Relaxed structures: Fm-3m Rb2O(111) on P-3m1 MgBr2(0001)

9 cells of Rb2O(111) on 13 of MgBr2(0001), with [01-1] along [7-5-20]; the film is strained by −3.1% and −3.1% in the plane and +5.1% along its normal. The learned potential PET-MAD placed the film on the substrate, for up to three pairs of terminations. DFT then relaxed up to 6 Å on each side of the interface, with the rest of the substrate held and the rest of the film rigid, and the same atoms of each slab alone.

The interface (78 Br, 39 Mg, 45 O and 90 Rb atoms), relaxed in r2SCAN+rVV10:
252
Lattice="-3.8236 13.2454 0 -9.5591 -9.9341 0 0 0 51.2" pbc="T T F"
Br -9.557 -5.518 6.896
Br -5.733 -5.518 6.896
Br -11.469 -2.206 6.896
Br -7.645 -2.206 6.896
Br -3.821 -2.206 6.896
Br -9.557 1.105 6.896
Br -5.733 1.105 6.896
Br -1.91 1.105 6.896
Br -11.469 4.416 6.896
Br -7.645 4.416 6.896
Br -3.821 4.416 6.896
Br -5.733 7.728 6.896
Br -3.821 11.039 6.896
Mg -7.647 -6.62 8.399
Mg -9.559 -3.309 8.399
Mg -5.735 -3.309 8.399
Mg -11.471 0.002 8.399
Mg -7.647 0.002 8.399
Mg -3.823 0.002 8.399
Mg 0 0.002 8.399
Mg -9.559 3.314 8.399
Mg -5.735 3.314 8.399
Mg -1.912 3.314 8.399
Mg -7.647 6.625 8.399
Mg -3.823 6.625 8.399
Mg -5.735 9.937 8.399
Br -9.557 -7.725 9.894
Br -7.645 -4.414 9.894
Br -9.557 -1.103 9.894
Br -5.733 -1.103 9.894
Br -1.909 -1.103 9.894
Br -11.468 2.209 9.894
Br -7.645 2.209 9.894
Br -3.821 2.209 9.894
Br -9.557 5.52 9.894
Br -5.733 5.52 9.894
Br -1.909 5.52 9.894
Br -7.645 8.832 9.894
Br -3.821 8.832 9.894
Br -9.559 -5.519 13.154
Br -5.735 -5.519 13.154
Br -11.471 -2.208 13.154
Br -7.647 -2.208 13.154
Br -3.824 -2.208 13.154
Br -9.559 1.104 13.154
Br -5.735 1.104 13.154
Br -1.912 1.104 13.154
Br -11.471 4.415 13.154
Br -7.647 4.415 13.154
Br -3.824 4.415 13.154
Br -5.735 7.726 13.154
Br -3.824 11.038 13.154
Mg -7.647 -6.623 14.651
Mg -9.559 -3.311 14.651
Mg -5.735 -3.311 14.651
Mg -11.471 0 14.651
Mg -7.647 0 14.651
Mg -3.824 0 14.651
Mg 0 0 14.651
Mg -9.559 3.311 14.651
Mg -5.735 3.311 14.651
Mg -1.912 3.311 14.651
Mg -7.647 6.623 14.651
Mg -3.824 6.623 14.651
Mg -5.735 9.934 14.651
Br -9.559 -7.727 16.148
Br -7.647 -4.415 16.148
Br -9.559 -1.104 16.148
Br -5.735 -1.104 16.148
Br -1.912 -1.104 16.148
Br -11.471 2.208 16.148
Br -7.647 2.208 16.148
Br -3.824 2.208 16.148
Br -9.559 5.519 16.148
Br -5.735 5.519 16.148
Br -1.912 5.519 16.148
Br -7.647 8.83 16.148
Br -3.824 8.83 16.148
Br -9.551 -5.507 19.297
Br -5.726 -5.513 19.348
Br -11.484 -2.185 19.338
Br -5.757 1.084 19.348
Br -1.912 1.081 19.304
Br -11.452 4.406 19.345
Br -3.849 4.416 19.299
Br -5.755 7.733 19.347
Br -7.649 -2.196 19.354
Br -3.83 -2.222 19.351
Br -9.564 1.104 19.39
Br -7.664 4.409 19.36
Br -3.823 11.03 19.357
Mg -1.917 3.309 20.745
Mg -7.645 -6.613 20.808
Mg -9.574 -3.305 20.805
Mg -3.824 -0.014 20.818
Mg -13.377 3.313 20.818
Mg -5.743 3.297 20.816
Mg -3.842 6.621 20.806
Mg -5.74 -3.312 20.855
Mg -11.484 0.004 20.871
Mg -7.656 -0.009 20.877
Mg -9.558 3.312 20.88
Mg -7.652 6.622 20.855
Mg -5.744 9.932 20.857
Br -9.571 -7.7 22.28
Br -7.679 -4.41 22.331
Br -1.902 -1.087 22.344
Br -3.8 2.202 22.284
Br -5.73 5.494 22.335
Br -1.934 5.498 22.273
Br -9.585 -1.122 22.377
Br -5.726 -1.11 22.377
Br -11.483 2.226 22.386
Br -7.632 2.2 22.387
Br -9.57 5.538 22.373
Br -7.654 8.829 22.388
Br -3.843 8.812 22.367
Rb -6.444 -5.198 25.606
Rb -3.317 -1.875 25.593
Rb -7.739 -0.759 25.586
Rb -12.212 0.339 25.587
Rb -9.037 3.655 25.58
Rb -5.834 7.002 25.603
Rb -9.684 -8.511 25.664
Rb -10.911 -4.057 25.675
Rb -4.587 2.574 25.662
O -9.664 1.083 26.742
O -8.371 -3.331 26.769
O -5.215 -0.022 26.766
O -2.02 3.288 26.795
O -6.488 4.405 26.764
O -10.936 5.483 26.765
O -3.282 7.716 26.771
O -7.75 8.805 26.755
O -4.577 12.104 26.764
Rb -9.01 -5.913 27.729
Rb -5.842 -2.601 27.73
Rb -10.287 -1.473 27.732
Rb -2.672 0.699 27.737
Rb -7.134 1.819 27.725
Rb -11.572 2.906 27.723
Rb -3.936 5.145 27.733
Rb -8.385 6.221 27.731
Rb -5.203 9.55 27.732
Rb -8.39 -3.335 29.745
Rb -5.213 -0.023 29.745
Rb -2.016 3.289 29.739
Rb -6.476 4.391 29.747
Rb -10.938 5.491 29.744
Rb -3.288 7.709 29.744
Rb -7.753 8.806 29.741
Rb -4.566 12.12 29.746
Rb -9.665 1.086 29.754
O -9.027 -5.91 30.781
O -5.841 -2.598 30.781
O -10.302 -1.495 30.781
O -2.655 0.713 30.781
O -7.115 1.817 30.781
O -11.576 2.92 30.781
O -3.929 5.128 30.781
O -8.39 6.232 30.781
O -5.204 9.543 30.781
Rb -9.666 -8.485 31.799
Rb -6.479 -5.173 31.799
Rb -10.94 -4.07 31.799
Rb -3.293 -1.862 31.799
Rb -7.754 -0.758 31.799
Rb -12.215 0.346 31.799
Rb -4.567 2.553 31.799
Rb -9.028 3.657 31.799
Rb -5.842 6.968 31.799
Rb -9.029 -5.909 33.827
Rb -5.842 -2.598 33.827
Rb -10.303 -1.494 33.827
Rb -2.656 0.714 33.827
Rb -7.117 1.818 33.827
Rb -11.578 2.921 33.827
Rb -3.931 5.129 33.827
Rb -8.392 6.233 33.827
Rb -5.205 9.544 33.827
O -9.665 -8.485 34.851
O -6.478 -5.174 34.851
O -10.939 -4.07 34.851
O -3.292 -1.863 34.851
O -7.753 -0.759 34.851
O -12.214 0.345 34.851
O -4.566 2.553 34.851
O -9.027 3.656 34.851
O -5.841 6.968 34.851
Rb -8.391 -3.334 35.869
Rb -5.205 -0.022 35.869
Rb -9.666 1.081 35.869
Rb -2.018 3.289 35.869
Rb -6.479 4.393 35.869
Rb -10.94 5.497 35.869
Rb -3.293 7.704 35.869
Rb -7.754 8.808 35.869
Rb -4.567 12.119 35.869
Rb -9.666 -8.484 37.897
Rb -6.48 -5.173 37.897
Rb -10.941 -4.069 37.897
Rb -3.293 -1.862 37.897
Rb -7.754 -0.758 37.897
Rb -12.215 0.346 37.897
Rb -4.568 2.553 37.897
Rb -9.029 3.657 37.897
Rb -5.842 6.969 37.897
O -8.39 -3.334 38.921
O -5.204 -0.023 38.921
O -9.665 1.081 38.921
O -2.017 3.288 38.921
O -6.478 4.392 38.921
O -10.939 5.496 38.921
O -3.292 7.704 38.921
O -7.753 8.807 38.921
O -4.566 12.119 38.921
Rb -9.028 -5.909 39.968
Rb -5.842 -2.597 39.968
Rb -10.303 -1.494 39.968
Rb -2.655 0.714 39.968
Rb -7.116 1.818 39.968
Rb -11.577 2.922 39.968
Rb -3.93 5.129 39.968
Rb -8.391 6.233 39.968
Rb -5.204 9.544 39.968
Rb -8.39 -3.331 42.019
Rb -5.203 -0.02 42.019
Rb -9.664 1.084 42.019
Rb -2.017 3.292 42.019
Rb -6.478 4.396 42.019
Rb -10.939 5.499 42.019
Rb -3.292 7.707 42.019
Rb -7.752 8.811 42.019
Rb -4.566 12.122 42.019
O -9.03 -5.91 43.019
O -5.844 -2.599 43.019
O -10.305 -1.495 43.019
O -2.658 0.712 43.019
O -7.118 1.816 43.019
O -11.579 2.92 43.019
O -3.932 5.128 43.019
O -8.393 6.231 43.019
O -5.207 9.543 43.019
Rb -9.661 -8.483 44.24
Rb -6.474 -5.171 44.24
Rb -10.935 -4.068 44.24
Rb -3.288 -1.86 44.24
Rb -7.749 -0.756 44.24
Rb -12.21 0.347 44.24
Rb -4.562 2.555 44.24
Rb -9.023 3.659 44.24
Rb -5.837 6.97 44.24

The strained slab of Fm-3m Rb2O(111) alone (45 O and 90 Rb atoms), relaxed in r2SCAN+rVV10:
135
Lattice="-3.8236 13.2454 0 -9.5591 -9.9341 0 0 0 32" pbc="T T F"
Rb -9.664 -8.484 6.712
Rb -6.478 -5.178 6.711
Rb -10.943 -4.071 6.709
Rb -3.295 -1.867 6.711
Rb -7.755 -0.761 6.703
Rb -12.217 0.343 6.708
Rb -4.57 2.558 6.712
Rb -9.027 3.659 6.712
Rb -5.843 6.965 6.715
O -8.393 -3.334 7.853
O -5.208 -0.023 7.853
O -9.668 1.079 7.852
O -2.019 3.29 7.857
O -6.48 4.392 7.86
O -10.941 5.495 7.858
O -3.294 7.703 7.857
O -7.756 8.807 7.86
O -4.569 12.118 7.856
Rb -9.03 -5.906 8.87
Rb -5.846 -2.596 8.868
Rb -10.303 -1.495 8.866
Rb -2.659 0.713 8.863
Rb -7.121 1.812 8.867
Rb -11.579 2.917 8.868
Rb -3.93 5.129 8.877
Rb -8.393 6.233 8.877
Rb -5.205 9.544 8.873
Rb -8.392 -3.332 10.909
Rb -5.205 -0.021 10.907
Rb -9.667 1.081 10.908
Rb -2.018 3.287 10.907
Rb -6.481 4.39 10.905
Rb -10.944 5.495 10.906
Rb -3.293 7.706 10.907
Rb -7.755 8.81 10.906
Rb -4.57 12.122 10.907
O -9.029 -5.909 11.938
O -5.843 -2.597 11.938
O -10.304 -1.494 11.938
O -2.656 0.714 11.938
O -7.117 1.818 11.938
O -11.578 2.922 11.938
O -3.931 5.129 11.938
O -8.392 6.233 11.938
O -5.205 9.544 11.938
Rb -9.668 -8.484 12.956
Rb -6.481 -5.172 12.956
Rb -10.942 -4.068 12.956
Rb -3.295 -1.861 12.956
Rb -7.756 -0.757 12.956
Rb -12.217 0.347 12.956
Rb -4.569 2.554 12.956
Rb -9.03 3.658 12.956
Rb -5.844 6.969 12.956
Rb -9.031 -5.908 14.984
Rb -5.844 -2.596 14.984
Rb -10.305 -1.493 14.984
Rb -2.658 0.715 14.984
Rb -7.119 1.819 14.984
Rb -11.58 2.922 14.984
Rb -3.932 5.13 14.984
Rb -8.393 6.234 14.984
Rb -5.207 9.545 14.984
O -9.666 -8.484 16.008
O -6.48 -5.173 16.008
O -10.941 -4.069 16.008
O -3.294 -1.862 16.008
O -7.755 -0.758 16.008
O -12.215 0.346 16.008
O -4.568 2.554 16.008
O -9.029 3.657 16.008
O -5.843 6.969 16.008
Rb -8.393 -3.333 17.025
Rb -5.207 -0.021 17.025
Rb -9.668 1.083 17.025
Rb -2.02 3.29 17.025
Rb -6.481 4.394 17.025
Rb -10.942 5.498 17.025
Rb -3.295 7.705 17.025
Rb -7.756 8.809 17.025
Rb -4.569 12.12 17.025
Rb -9.668 -8.483 19.053
Rb -6.481 -5.172 19.053
Rb -10.942 -4.068 19.053
Rb -3.295 -1.861 19.053
Rb -7.756 -0.757 19.053
Rb -12.217 0.347 19.053
Rb -4.57 2.555 19.053
Rb -9.031 3.658 19.053
Rb -5.844 6.97 19.053
O -8.392 -3.333 20.077
O -5.205 -0.022 20.077
O -9.666 1.082 20.077
O -2.019 3.289 20.077
O -6.48 4.393 20.077
O -10.941 5.497 20.077
O -3.294 7.705 20.077
O -7.755 8.809 20.077
O -4.568 12.12 20.077
Rb -9.03 -5.908 21.125
Rb -5.843 -2.596 21.125
Rb -10.304 -1.492 21.125
Rb -2.657 0.715 21.125
Rb -7.118 1.819 21.125
Rb -11.579 2.923 21.125
Rb -3.932 5.13 21.125
Rb -8.393 6.234 21.125
Rb -5.206 9.545 21.125
Rb -8.392 -3.33 23.175
Rb -5.205 -0.018 23.175
Rb -9.666 1.085 23.175
Rb -2.019 3.293 23.175
Rb -6.48 4.397 23.175
Rb -10.941 5.5 23.175
Rb -3.293 7.708 23.175
Rb -7.754 8.812 23.175
Rb -4.568 12.123 23.175
O -9.032 -5.909 24.175
O -5.846 -2.598 24.175
O -10.306 -1.494 24.175
O -2.659 0.713 24.175
O -7.12 1.817 24.175
O -11.581 2.921 24.175
O -3.934 5.129 24.175
O -8.395 6.232 24.175
O -5.208 9.544 24.175
Rb -9.662 -8.482 25.397
Rb -6.476 -5.17 25.397
Rb -10.937 -4.067 25.397
Rb -3.29 -1.859 25.397
Rb -7.75 -0.755 25.397
Rb -12.211 0.349 25.397
Rb -4.564 2.556 25.397
Rb -9.025 3.66 25.397
Rb -5.839 6.971 25.397
